Relaxed surfaces of Cd5SeS4 (R3m)

Miller indices refer to the conventional cell with roughly a = 4.2 Å, c = 51.8 Å. A slab's termination, or an adsorbate's site, needn't be the most stable one. Unless it was free, the lattice is the bulk crystal's, which may come from another functional.

A (11-20) slab (25 Cd, 20 S and 5 Se atoms), relaxed in r2SCAN+rVV10:
50
Lattice="7.2234 0 0 2.4078 17.0441 0 0 0 22.7209" pbc="T T F"
Se 4.888 16.082 6.805
S 7.225 2.532 7.061
S 4.809 5.868 7.091
S 2.41 9.243 7.09
S 7.226 12.603 7.087
Cd 0.277 0.133 7.52
Cd 5.066 13.657 7.65
Cd 5.048 3.495 7.679
Cd 2.648 6.871 7.688
Cd 7.465 10.234 7.685
Cd 5.886 16.913 9.091
Cd 1.089 3.258 9.214
Cd 5.911 6.622 9.227
Cd 3.525 10.017 9.211
Cd 8.35 13.357 9.207
Se 8.356 16.004 9.221
S 3.491 2.408 9.29
S 1.097 5.801 9.315
S 5.922 9.163 9.318
S 3.547 12.563 9.293
S 7.137 2.464 11.36
Cd 4.706 3.239 11.36
S 4.732 5.795 11.36
Cd 2.331 6.657 11.36
S 2.358 9.207 11.36
Cd 7.162 10.015 11.36
S 7.188 12.565 11.36
Cd 4.768 13.383 11.36
Se 4.788 16.036 11.36
Cd 9.539 16.967 11.36
S 3.491 2.408 13.431
S 1.097 5.801 13.406
S 5.922 9.163 13.403
S 3.547 12.563 13.427
Cd 1.089 3.258 13.507
Cd 5.911 6.622 13.494
Cd 3.525 10.017 13.51
Cd 8.35 13.357 13.514
Se 8.356 16.004 13.5
Cd 5.886 16.913 13.63
Cd 5.048 3.495 15.042
Cd 2.648 6.871 15.033
Cd 7.465 10.234 15.036
Cd 5.066 13.657 15.071
Cd 0.277 0.133 15.201
S 4.809 5.868 15.63
S 2.41 9.243 15.63
S 7.226 12.603 15.634
S 7.225 2.532 15.66
Se 4.888 16.082 15.916

A (0 1 -1 20) slab (25 Cd, 20 S and 5 Se atoms), relaxed in r2SCAN+rVV10 with the first 10 atoms held:
50
Lattice="4.1704 0 0 0 29.5001 0 0 0 22.9157" pbc="T T F"
S 2.085 4.373 11.437
Cd 0 5.828 11.408
S 2.085 10.241 11.391
Cd 0 11.696 11.363
Se 2.085 16.169 11.43
S 2.085 22.138 11.528
Cd 0 23.593 11.499
S 2.085 28.006 11.482
Cd 0 29.461 11.454
Cd 0 17.73 11.552
Se 2.085 22.11 6.991
S 2.085 10.13 7.14
S 2.085 16.068 7.121
S 2.085 4.241 7.17
S 2.085 27.891 7.195
Cd 0 5.413 7.742
Cd 0 11.296 7.718
Cd 0 17.234 7.739
Cd 0 23.389 7.734
Cd 0 29.067 7.774
Cd 2.085 14.665 9.201
Cd 2.085 2.919 9.317
S 0 7.318 9.348
Cd 2.085 8.777 9.269
S 0 13.206 9.324
Cd 2.085 20.844 9.293
Cd 2.085 26.59 9.35
S 0 1.453 9.4
Se 0 19.235 9.384
S 0 25.137 9.484
S 0 7.35 13.42
S 0 1.492 13.487
Cd 2.085 8.812 13.533
S 0 25.119 13.539
Cd 2.085 2.955 13.589
Se 0 13.167 13.565
S 0 19.234 13.591
Cd 2.085 26.577 13.63
Cd 2.085 14.774 13.707
Cd 2.085 20.694 13.662
Cd 0 5.502 15.09
Cd 0 29.119 15.129
Cd 0 17.332 15.199
Cd 0 23.238 15.17
Cd 0 11.22 15.256
S 2.085 4.338 15.692
S 2.085 27.959 15.734
S 2.085 16.17 15.797
S 2.085 22.074 15.768
Se 2.085 9.898 15.929

A (11-23) slab (25 Cd, 20 S and 5 Se atoms), relaxed in r2SCAN+rVV10 with the first 18 atoms held:
50
Lattice="7.2234 0 0 -1.2039 17.1712 0 0 0 24.4086" pbc="T T F"
S 6.02 8.405 10.503
Cd 3.612 9.216 10.602
S 3.612 11.733 10.91
Cd 1.204 12.546 11.009
Se 1.204 15.164 11.33
Cd 6.02 16.159 11.451
S 0 1.496 11.758
Cd 4.816 2.307 11.857
S 4.816 4.824 12.165
Cd 2.408 5.635 12.265
S 2.408 8.152 12.572
Cd 0 8.963 12.672
S 0 11.48 12.98
Cd 4.816 12.292 13.079
Se 4.816 14.911 13.399
Cd 2.408 15.906 13.521
S 3.612 1.243 13.828
Cd 1.204 2.054 13.927
Se 1.305 15.579 6.787
S 0.031 2.092 7.512
Cd -0.701 16.837 7.51
S 4.855 5.294 7.955
Cd 5.056 2.842 8.282
S 2.531 8.684 8.39
Cd 2.719 6.25 8.664
S 0.149 12.069 8.766
Cd 0.376 9.655 9.019
Cd 2.253 16.184 9.035
Se 4.829 15.537 9.187
Cd 5.213 13.008 9.408
Cd 1.204 2.483 9.674
S 3.559 1.563 9.785
Cd 6.001 5.875 10.097
S 1.166 5.009 10.165
S 1.185 4.594 14.234
Cd 5.986 5.374 14.368
S 6.046 7.943 14.685
Cd 3.577 8.598 14.739
S 3.408 11.189 14.919
Cd 1.06 12.4 15.132
Cd -0.823 15.941 15.183
Cd 5.185 2.084 15.546
Se 1.417 14.848 15.78
S 0.14 1.069 16.008
Cd 2.77 5.351 15.966
Cd 5.27 11.185 16.342
S 4.956 4.372 16.444
Cd 0.508 8.72 16.357
S 2.63 7.664 16.876
S 0.192 11.049 17.229
